Relaxed surfaces of CaLaAlGeO6 (R3)

Miller indices refer to the conventional cell with roughly a = 5.3 Å, c = 13.0 Å. A slab's termination, or an adsorbate's site, needn't be the most stable one. Unless it was free, the lattice is the bulk crystal's, which may come from another functional.

A (01-15) slab (5 Al, 5 Ca, 5 Ge, 5 La and 30 O atoms), relaxed in r2SCAN with the first 17 atoms held:
50
Lattice="5.3373 0 0 2.6686 8.8381 0 0 0 26.8809" pbc="T T F"
Al 5.337 6.369 11.696
O 6.574 7.731 12.176
O 2.415 3.157 12.258
Ca 5.337 3.154 12.264
O 3.894 7.42 12.351
Ge 2.669 8.776 12.832
O 4.135 1.326 13.287
La 2.669 5.558 13.397
O 5.544 5.553 13.401
O 1.456 0.943 13.503
Al 2.669 2.34 13.961
O 3.905 3.703 14.441
O 2.415 7.966 14.523
Ca 5.337 7.963 14.53
O 1.226 3.391 14.617
Ge 5.337 4.747 15.098
O 4.135 6.135 15.553
O 5.426 6.853 7.404
Ge 5.335 8.179 8.466
O 1.395 0.506 8.725
La 5.247 4.922 8.857
O 2.89 4.971 8.906
O 4.157 0.125 9.006
Al 5.37 1.468 9.532
O 1.153 2.946 9.832
O 3.942 2.609 9.985
O 5.06 7.176 9.997
Ca 2.678 7.134 10.139
Ge 2.651 3.973 10.433
O 6.746 5.343 10.992
O 0.226 0.742 11.162
La 2.696 0.839 11.205
O 4.109 4.982 11.215
La 5.331 1.473 15.672
O 2.896 1.594 15.71
O 6.794 5.727 15.76
Al 2.674 7.12 16.28
Ca 2.671 3.9 16.688
O 3.912 8.567 16.659
O 5.048 3.9 16.757
O 6.603 8.264 16.837
Ge 2.701 0.71 17.505
O 1.511 2.146 17.863
O 2.857 6.414 17.976
O 4.224 1.702 18.143
La 5.299 6.26 18.083
Al 5.386 3.036 18.334
Ca 2.752 8.586 18.8
O 5.098 8.532 19.002
O 5.47 4.41 19.322

A (01-15) slab (5 Al, 5 Ca, 5 Ge, 5 La and 30 O atoms), relaxed in r2SCAN with the first 17 atoms held:
50
Lattice="5.3373 0 0 2.6686 8.8381 0 0 0 26.8858" pbc="T T F"
O 1.456 4.191 11.331
Al 2.669 5.589 11.789
O 3.905 6.951 12.269
Ca 2.669 2.373 12.358
O 5.083 2.377 12.351
O 6.563 6.639 12.444
Ge 5.337 7.995 12.926
O 1.467 0.546 13.381
O 2.875 4.773 13.494
La 5.337 4.778 13.49
O 4.124 0.162 13.596
Al 5.337 1.56 14.055
O 1.236 2.922 14.535
Ca 2.669 7.182 14.623
O 5.083 7.186 14.617
O 3.894 2.611 14.71
Ge 2.669 3.967 15.191
O 2.789 5.976 7.473
O 2.417 1.884 7.901
Ca 5.463 1.73 8.057
Ge 2.725 7.296 8.539
O 6.926 8.647 8.651
O 5.524 3.916 8.92
La 2.659 3.977 8.865
O 4.215 8.144 8.983
Al 2.703 0.794 9.369
O 3.947 2.079 10.026
O 2.361 6.442 10.1
O 1.235 1.772 10.221
Ca 5.347 6.433 10.28
Ge 5.341 3.197 10.644
O 4.11 4.587 11.063
O 5.57 8.728 11.159
La 5.336 0.029 11.298
O 6.785 5.344 15.585
O 0.224 0.702 15.682
La 2.694 0.665 15.756
O 4.096 4.977 15.849
Al 5.343 6.31 16.499
O 2.414 3.141 16.867
Ca 5.345 3.217 16.86
O 6.633 7.721 16.874
O 3.842 7.409 17.081
Ge 0.041 0.008 17.35
O 4.133 1.306 17.848
O 5.615 5.281 17.969
O 1.36 1.027 18.099
La 2.568 5.334 18.192
Al 2.678 2.149 18.419
O 2.805 3.513 19.421

A (02-21) slab (5 Al, 5 Ca, 5 Ge, 5 La and 30 O atoms), relaxed in r2SCAN with the first 17 atoms held:
50
Lattice="5.3373 0 0 -2.6686 8.7997 0 0 0 26.7982" pbc="T T F"
Al 2.669 3.994 11.583
O 4.135 2.829 11.938
O -0.254 7.192 12.145
Ca 2.669 7.195 12.152
O 1.456 2.752 12.371
Ge 0 1.596 12.721
O 3.905 0.425 13.111
La 0 4.793 13.29
O 2.875 4.792 13.296
O 1.226 0.363 13.463
Al 0 7.989 13.858
O 1.467 6.824 14.213
O -0.254 2.388 14.42
Ca 2.669 2.391 14.427
O -1.213 6.747 14.646
Ge 2.669 5.591 14.997
O 1.236 4.421 15.386
O 2.848 3.552 7.315
Ge 2.613 2.22 8.347
O 1.188 1.237 8.517
La 2.592 5.49 8.738
O 0.224 5.39 8.794
O 4.001 1.296 8.935
Al 0.032 0.094 9.412
O -1.374 7.552 9.609
O 2.375 3.197 9.893
Ca -0.014 3.272 9.938
O 1.399 7.621 9.944
Ge -0.029 6.393 10.321
O -1.438 5.183 10.795
La 2.68 0.726 11.089
O 0.219 0.787 11.052
O 1.267 5.222 11.174
La 0.005 0.03 15.585
O 0.236 8.727 15.619
O 3.896 4.418 15.754
Al -0.005 3.212 16.177
O 1.367 1.888 16.477
Ca -0.019 6.327 16.67
O 2.356 6.443 16.653
O 4.075 1.959 16.809
Ge 2.718 0.786 17.398
O -1.264 8.26 17.739
O 0.191 3.943 17.866
La 2.649 4.042 17.993
O 1.449 8.525 18.134
Al 2.681 7.272 18.24
Ca 0.112 1.703 18.697
O 2.425 1.811 18.892
O 2.882 5.9 19.212

A (11-20) slab (4 Al, 4 Ca, 4 Ge, 4 La and 24 O atoms), relaxed in r2SCAN with the first 16 atoms held:
40
Lattice="5.3161 0 0 -0.0424 7.5329 0 0 0 26.0952" pbc="T T F"
O -0.031 5.643 11.448
Ca 2.648 1.884 11.702
Ge -0.019 3.768 11.702
La 2.627 5.65 11.702
Al 5.272 7.532 11.702
O 5.303 1.889 11.908
O 3.866 3.911 12.927
O 1.394 7.386 12.938
O 1.176 3.946 13.157
O 4.068 7.355 13.168
O 2.649 1.876 14.116
Ge 2.66 0.002 14.37
La -0.01 1.884 14.37
Al 2.636 3.766 14.37
Ca -0.031 5.65 14.37
O 2.624 5.656 14.577
O 0.983 3.821 8.049
O 4.189 7.466 7.97
La 0.004 1.933 8.816
O 2.657 1.892 8.806
Ca 5.277 5.636 8.974
Ge 2.873 0.017 9.11
Al 2.414 3.764 9.128
O 2.665 5.64 9.166
O 1.211 0.084 10.023
O 4.099 3.647 10.138
O 3.817 0.159 10.639
O 1.488 3.606 10.656
O 1.16 0.087 15.435
O 4.118 3.681 15.456
O 3.835 0.149 15.941
O 1.435 3.637 16.051
Al 0.23 0.049 16.964
Ge 5.085 3.714 16.977
O 5.267 5.659 16.956
La 2.618 5.688 17.124
O 5.277 1.872 17.199
Ca 2.656 1.858 17.276
O 1.611 7.483 18.048
O 3.731 3.813 18.126

A (01-18) slab (7 Al, 7 Ca, 7 Ge, 7 La and 42 O atoms), relaxed in r2SCAN with the first 26 atoms held:
70
Lattice="5.3373 0 0 0 13.0649 0 0 0 26.2494" pbc="T T F"
Ca 0 1.043 11.592
O 2.415 1.048 11.587
Al 0 4.308 11.59
La 0 7.575 11.592
O 2.875 7.57 11.595
Ge 0 10.842 11.594
O 1.236 5.567 12.299
O 4.135 12.131 12.283
O 3.894 5.23 12.418
O 1.456 11.716 12.429
O 0.206 3.209 13.128
La 2.669 3.215 13.125
Ge 2.669 6.482 13.127
Ca 2.669 9.747 13.125
O 5.083 9.752 13.119
Al 2.669 13.013 13.123
O 3.905 1.206 13.832
O 1.467 7.77 13.816
O 1.226 0.869 13.95
O 4.124 7.355 13.961
Ge 0 2.121 14.659
Ca 0 5.387 14.658
O 2.415 5.391 14.652
Al 0 8.652 14.655
La 0 11.919 14.657
O 2.875 11.913 14.66
O 0.11 5.458 7.407
O 5.07 11.995 7.502
Ca 0.05 10.047 8.349
La 5.215 3.368 8.508
O 2.902 3.418 8.642
Al 5.305 0.044 8.723
Ge 0.071 6.596 8.669
O 2.366 9.99 8.658
O 1.208 1.259 9.095
O 4.283 7.884 9.056
O 3.902 0.937 9.321
O 1.58 7.24 9.324
Al 2.659 8.72 9.904
Ge 2.644 2.16 9.982
O 5.042 5.412 10.039
La 2.691 11.832 9.988
O 0.229 11.958 10.099
Ca 2.676 5.32 10.219
O 1.378 3.408 10.718
O 3.931 9.913 10.766
O 4.092 3.045 10.918
O 1.223 9.545 10.945
O 4.124 3.414 15.307
O 1.224 9.918 15.361
O 1.408 3.004 15.505
O 3.919 9.562 15.474
Ca 2.664 1.083 16.092
La 2.676 7.636 16.143
O 5.059 1.009 16.191
O 0.214 7.529 16.164
Al 2.668 4.192 16.311
Ge 2.684 10.815 16.322
O 1.537 12.174 16.918
O 3.853 5.568 16.961
O 4.241 11.61 17.11
O 1.199 5.165 17.204
Al 0.048 12.881 17.549
O 2.945 2.945 17.616
Ge 5.311 6.368 17.563
O 2.42 9.54 17.602
Ca 0.062 9.542 17.712
La 5.191 2.919 17.904
O 0.087 0.949 18.807
O 5.19 7.501 18.804

A (10-14) slab (4 Al, 4 Ca, 4 Ge, 4 La and 24 O atoms), relaxed in r2SCAN with the first 16 atoms held:
40
Lattice="5.3373 0 0 0 7.5331 0 0 0 26.0664" pbc="T T F"
La 2.669 1.824 11.702
O 5.131 1.83 11.699
Ge 0 3.708 11.703
O 0.254 5.583 11.702
Ca 2.669 5.591 11.702
Al 0 7.472 11.7
O 1.443 0.077 12.93
O 3.882 3.88 12.899
O 4.101 7.318 13.136
O 1.202 3.52 13.152
Ca 0 1.809 14.36
O 2.922 1.802 14.36
Al 2.669 3.691 14.358
La 0 5.575 14.36
O 2.462 5.581 14.357
Ge 2.669 7.46 14.361
O 1.01 3.686 8.049
O 4.245 7.46 7.956
Ca 5.291 1.878 8.923
La 0.032 5.574 8.903
O 2.591 5.607 8.971
O 2.853 1.865 9.06
Al 2.443 3.689 9.119
Ge 2.89 7.497 9.105
O 1.218 0.082 10.008
O 4.146 3.826 10.148
O 1.505 3.629 10.642
O 3.847 7.331 10.626
O 1.172 0.08 15.422
O 4.162 3.761 15.432
O 3.866 7.306 15.948
O 1.454 3.579 16.006
Ge 5.128 3.702 16.95
Al 0.233 7.43 16.942
O 0.148 5.547 17.012
O 5.226 1.777 17.085
Ca 2.619 5.562 17.139
La 2.676 1.737 17.152
O 1.658 7.479 18.029
O 3.763 3.742 18.083
